Relaxed surfaces of MgZn3O4 (Pmc21)

Miller indices refer to the conventional cell with roughly a = 3.3 Å, b = 11.3 Å, c = 5.2 Å. A slab's termination, or an adsorbate's site, needn't be the most stable one. Unless it was free, the lattice is the bulk crystal's, which may come from another functional.

A (010) slab (2 Mg, 8 O and 6 Zn atoms), relaxed in r2SCAN:
16
Lattice="3.2505 0 0 0 5.1829 0 0 0 23.6676" pbc="T T F"
O 0 0.624 7.18
Zn 0 2.44 7.503
Zn 1.625 0.033 7.993
O 1.625 3.24 8.124
O 1.625 0.63 9.958
Zn 1.625 2.59 10.04
Mg 0 0.024 10.844
O 0 3.232 10.937
O 0 0.641 12.731
Mg 0 2.616 12.824
Zn 1.625 5.182 13.628
O 1.625 3.222 13.71
O 1.625 0.649 15.544
Zn 1.625 2.624 15.674
Zn 0 5.032 16.165
O 0 3.215 16.488

A (120) slab (8 Mg, 32 O and 24 Zn atoms), relaxed in r2SCAN:
64
Lattice="5.1829 0 0 0 12.9637 0 0 0 23.7144" pbc="T T F"
O 3.215 2.422 7.213
O 3.209 5.676 7.181
O 3.205 8.912 7.187
O 3.218 12.157 7.224
Mg 5.087 12.129 7.324
Zn 5.025 2.432 7.545
Zn 5.019 5.661 7.527
Zn 5.024 8.891 7.51
Mg 2.594 0.808 8.035
Zn 2.62 4.052 7.995
Zn 2.613 7.292 8.012
Zn 2.616 10.536 8.026
O 0.629 0.778 8.095
O 0.645 7.279 8.146
O 0.617 10.527 8.119
O 0.652 4.052 8.154
O 3.209 0.795 9.947
Zn 5.175 0.786 10.029
O 3.234 4.052 9.967
O 3.232 7.285 9.968
Mg 0.015 10.514 10.019
O 3.229 10.53 9.99
Zn 0.013 4.043 10.075
Zn 0.017 7.284 10.068
O 0.643 2.404 10.928
Zn 2.629 2.422 10.862
Zn 2.63 5.668 10.889
O 0.63 8.91 10.948
Zn 2.617 8.903 10.891
O 0.639 12.134 10.92
Mg 2.614 12.154 10.893
O 0.648 5.663 10.959
Zn 0.039 2.405 12.826
O 3.24 2.411 12.756
O 3.234 5.67 12.787
Mg 0.023 8.883 12.821
O 3.23 8.903 12.795
Zn 0.025 12.134 12.824
O 3.221 12.127 12.766
Zn 0.037 5.651 12.852
Zn 2.608 0.789 13.646
Zn 2.605 4.03 13.64
O 0.641 0.788 13.747
O 0.642 4.021 13.748
Zn 2.583 7.288 13.685
O 0.638 10.507 13.724
Mg 2.607 10.523 13.696
O 0.618 7.278 13.767
O 3.237 0.794 15.569
O 3.243 4.022 15.56
O 3.221 7.295 15.62
O 3.209 10.51 15.596
Zn 0.022 0.782 15.703
Zn 0.029 4.021 15.72
Mg 0.002 7.266 15.679
Zn 0.024 10.501 15.688
Zn 2.428 2.413 16.187
Zn 2.433 5.642 16.169
Zn 2.432 12.146 16.204
Mg 2.496 8.908 16.391
O 0.618 2.397 16.533
O 0.623 5.651 16.502
O 0.626 8.88 16.491
O 0.614 12.125 16.527

A (100) slab (8 Mg, 32 O and 24 Zn atoms), relaxed in r2SCAN with the first 32 atoms held:
64
Lattice="5.1829 0 0 0 11.2157 0 0 0 25.6969" pbc="T T F"
O 3.192 1.863 10.411
Zn 5.173 1.868 10.411
O 0.618 3.737 10.411
Zn 2.602 3.74 10.411
Zn 0.011 7.476 10.411
O 3.209 7.478 10.411
Zn 2.582 9.348 10.411
O 0.6 9.352 10.411
O 0.607 0.919 12.036
Mg 2.584 0.955 12.036
Zn 0.008 4.67 12.036
O 3.211 4.674 12.036
O 0.619 6.542 12.036
Zn 2.599 6.546 12.036
O 3.199 10.297 12.036
Mg 5.176 10.261 12.036
O 3.192 1.863 13.661
Zn 5.173 1.868 13.661
O 0.618 3.737 13.661
Zn 2.602 3.74 13.661
Zn 0.011 7.476 13.661
O 3.209 7.478 13.661
Zn 2.582 9.348 13.661
O 0.6 9.352 13.661
O 0.607 0.919 15.286
Mg 2.584 0.955 15.286
Zn 0.008 4.67 15.286
O 3.211 4.674 15.286
O 0.619 6.542 15.286
Zn 2.599 6.546 15.286
O 3.199 10.297 15.286
Mg 5.176 10.261 15.286
O 3.244 1.876 7.194
O 0.65 3.796 7.154
O 3.241 7.42 7.154
O 0.653 9.34 7.194
Zn 5.078 2.098 7.406
Zn 2.487 3.573 7.361
Zn 5.078 7.643 7.361
Zn 2.486 9.118 7.406
Mg 2.601 0.926 8.748
Mg 0.009 10.29 8.748
O 0.632 0.932 8.779
Zn 0.024 4.696 8.754
O 3.234 4.667 8.787
O 0.643 6.548 8.787
Zn 2.616 6.52 8.754
O 3.224 10.284 8.779
O 3.202 1.855 16.925
O 0.622 3.734 16.92
Zn 2.605 3.709 16.929
Zn 0.013 7.507 16.929
O 3.214 7.482 16.92
O 0.611 9.361 16.925
Zn 0.009 1.846 16.97
Zn 2.601 9.37 16.97
Zn 5.046 4.883 18.278
Zn 2.455 6.332 18.278
Mg 2.521 0.852 18.434
Mg 5.112 10.364 18.434
O 0.634 0.904 18.536
O 3.214 4.634 18.536
O 0.622 6.582 18.536
O 3.226 10.312 18.536

A (160) slab (14 Mg, 56 O and 42 Zn atoms), relaxed in r2SCAN:
112
Lattice="5.1829 0 0 0 22.4982 0 0 0 24.0776" pbc="T T F"
O 0.646 0.454 7.189
O 3.236 2.396 7.19
O 0.645 6.068 7.17
O 3.235 8.011 7.173
O 0.638 11.784 7.192
O 3.23 13.667 7.2
O 0.635 17.334 7.168
O 3.234 19.247 7.192
Mg 5.113 13.531 7.261
Mg 2.513 17.504 7.301
Zn 2.476 0.701 7.435
Zn 5.067 2.15 7.425
Zn 2.477 6.313 7.414
Zn 5.072 7.769 7.395
Zn 2.479 11.958 7.4
Zn 5.067 19.036 7.442
Zn 2.596 8.954 8.747
Mg 0.008 10.774 8.703
Zn 2.62 20.203 8.744
O 0.638 3.282 8.81
Zn 2.613 3.333 8.77
Zn 0.026 5.145 8.761
O 3.229 5.192 8.808
O 0.615 8.911 8.784
O 3.22 10.819 8.795
O 0.626 14.55 8.765
Mg 2.601 14.596 8.785
Zn 0.006 16.415 8.771
O 3.207 16.452 8.768
O 0.643 20.16 8.821
Zn 0.02 22.015 8.767
O 3.23 22.067 8.818
O 0.629 0.47 10.423
Zn 0.021 2.346 10.449
O 3.219 2.373 10.424
O 0.611 6.108 10.416
Zn 2.593 6.127 10.443
Mg 0.008 7.977 10.411
O 3.211 8.009 10.422
O 0.617 11.705 10.374
Mg 2.598 11.744 10.431
Zn 0.002 13.587 10.394
O 3.201 13.613 10.391
O 0.63 17.358 10.412
Zn 2.615 17.387 10.412
O 3.223 19.26 10.416
Zn 2.61 0.497 10.46
Zn 0.017 19.233 10.46
Mg 0.011 5.158 12.022
O 0.626 8.911 12.024
Zn 0.009 10.795 12.023
O 3.208 10.793 12.024
O 0.632 14.532 12.007
Zn 2.618 14.542 12.023
Zn 0.026 16.408 12.031
O 3.227 16.417 12.011
Zn 2.618 20.179 12.047
O 0.617 3.296 12.054
Zn 2.6 3.294 12.055
O 3.217 5.178 12.054
Mg 2.602 8.932 12.056
O 0.636 20.17 12.066
Zn 0.027 22.045 12.055
O 3.224 22.056 12.07
Mg 0.006 2.345 13.647
Zn 0.001 7.962 13.635
Zn 2.612 11.743 13.629
Zn 0.018 13.592 13.617
Zn 2.609 17.355 13.617
O 0.61 0.477 13.687
Zn 2.594 0.502 13.684
O 3.209 2.385 13.703
O 0.619 6.081 13.656
Mg 2.599 6.112 13.666
O 3.203 7.981 13.662
O 0.627 11.716 13.654
O 3.22 13.619 13.655
O 0.631 17.327 13.661
Zn 0.024 19.2 13.666
O 3.222 19.229 13.665
O 0.628 3.27 15.283
Zn 0.004 5.135 15.331
O 3.207 5.178 15.293
O 0.637 8.897 15.27
Zn 2.617 8.944 15.316
Zn 0.022 10.756 15.308
O 3.229 10.807 15.267
O 0.638 14.52 15.259
Zn 2.612 14.572 15.31
Zn 0.028 16.384 15.334
O 3.235 16.427 15.257
O 0.615 20.136 15.309
Zn 2.597 20.172 15.307
Mg 0.01 21.992 15.292
O 3.218 22.037 15.313
Mg 2.6 3.315 15.375
Zn 5.067 13.388 16.643
Zn 2.476 17.552 16.636
Zn 5.07 2.131 16.678
Zn 2.481 6.321 16.682
Zn 5.068 7.776 16.664
Zn 2.475 11.939 16.653
Mg 2.521 0.559 16.817
Mg 5.105 19.083 16.777
O 0.639 0.422 16.878
O 3.23 2.305 16.886
O 0.644 6.079 16.904
O 3.237 8.021 16.907
O 0.644 11.693 16.888
O 3.237 13.635 16.888
O 0.643 17.341 16.886
O 3.226 19.254 16.91

A (010) slab (2 Mg, 8 O and 6 Zn atoms), relaxed in RPBE:
16
Lattice="3.3279 0 0 0 5.3223 0 0 0 23.8854" pbc="T T F"
O 0 0.646 7.179
Zn 0 2.497 7.512
Zn 1.664 0.036 8.003
O 1.664 3.329 8.135
O 1.664 0.647 10.034
Zn 1.664 2.652 10.113
Mg 0 0.024 10.929
O 0 3.325 11.027
O 0 0.664 12.858
Mg 0 2.685 12.956
Zn 1.664 5.313 13.772
O 1.664 3.308 13.851
O 1.664 0.668 15.751
Zn 1.664 2.697 15.882
Zn 0 5.158 16.373
O 0 3.307 16.706

A (010) slab with H added as an adsorbate (1 H, 4 Mg, 16 O and 12 Zn atoms, net moment 0.7 μB), relaxed in RPBE with the first 20 atoms held:
33
Lattice="3.3279 5.3223 0 -3.3279 5.3223 0 0 0 23.8854" pbc="T T F"
O 0 0.646 5.929
O 0 5.968 5.929
Zn 0 2.497 6.262
Zn 0 7.819 6.262
Zn -1.664 5.359 6.753
Zn 1.664 5.359 6.753
O -1.664 3.329 6.885
O 1.664 3.329 6.885
O -1.664 5.97 8.784
O 1.664 5.97 8.784
Zn -1.664 7.974 8.863
Zn 1.664 7.974 8.863
Mg 0 0.024 9.679
Mg 0 5.346 9.679
O 0 3.325 9.777
O 0 8.647 9.777
O 0 0.664 11.608
O 0 5.986 11.608
Mg 0 2.685 11.706
Mg 0 8.007 11.706
Zn -1.661 5.34 12.549
Zn 1.661 5.34 12.549
O -1.658 3.309 12.638
O 1.658 3.309 12.639
O -1.677 5.995 14.532
O 1.678 5.995 14.532
Zn -1.578 8.011 14.559
Zn 1.578 8.01 14.559
Zn 0 10.5 15.244
O 0 3.365 15.527
Zn 0 5.46 15.455
O 0 8.617 15.551
H 0 3.072 16.457

A (010) slab with H added as an adsorbate (1 H, 4 Mg, 16 O and 12 Zn atoms, net moment 0.8 μB), relaxed in RPBE with the first 20 atoms held:
33
Lattice="3.3279 5.3223 0 -3.3279 5.3223 0 0 0 23.8854" pbc="T T F"
O 0 0.646 5.929
O 0 5.968 5.929
Zn 0 2.497 6.262
Zn 0 7.819 6.262
Zn -1.664 5.359 6.753
Zn 1.664 5.359 6.753
O -1.664 3.329 6.885
O 1.664 3.329 6.885
O -1.664 5.97 8.784
O 1.664 5.97 8.784
Zn -1.664 7.974 8.863
Zn 1.664 7.974 8.863
Mg 0 0.024 9.679
Mg 0 5.346 9.679
O 0 3.325 9.777
O 0 8.647 9.777
O 0 0.664 11.608
O 0 5.986 11.608
Mg 0 2.685 11.706
Mg 0 8.007 11.706
O -1.665 3.314 12.628
O 1.665 3.314 12.628
Zn -1.663 5.347 12.566
Zn 1.663 5.347 12.566
H 0 3.874 14.159
O -1.653 5.985 14.556
O 1.653 5.985 14.556
Zn -1.521 7.962 14.597
Zn 1.52 7.962 14.596
O 0 3.509 15.069
Zn 0 10.531 15.218
O 0 8.661 15.574
Zn 0 5.535 15.722

A (010) slab (4 Mg, 16 O and 12 Zn atoms), relaxed in RPBE with the first 20 atoms held:
32
Lattice="3.3279 5.3223 0 -3.3279 5.3223 0 0 0 23.8854" pbc="T T F"
O 0 0.646 5.929
O 0 5.968 5.929
Zn 0 2.497 6.262
Zn 0 7.819 6.262
Zn -1.664 5.359 6.753
Zn 1.664 5.359 6.753
O -1.664 3.329 6.885
O 1.664 3.329 6.885
O -1.664 5.97 8.784
O 1.664 5.97 8.784
Zn -1.664 7.974 8.863
Zn 1.664 7.974 8.863
Mg 0 0.024 9.679
Mg 0 5.346 9.679
O 0 3.325 9.777
O 0 8.647 9.777
O 0 0.664 11.608
O 0 5.986 11.608
Mg 0 2.685 11.706
Mg 0 8.007 11.706
Zn -1.664 5.316 12.527
Zn 1.664 5.316 12.527
O -1.665 3.31 12.602
O 1.665 3.31 12.602
O -1.664 5.998 14.508
O 1.664 5.998 14.508
Zn -1.664 2.708 14.635
Zn 1.664 2.709 14.635
Zn 0 5.166 15.126
Zn 0 10.487 15.136
O 0 3.313 15.461
O 0 8.634 15.468
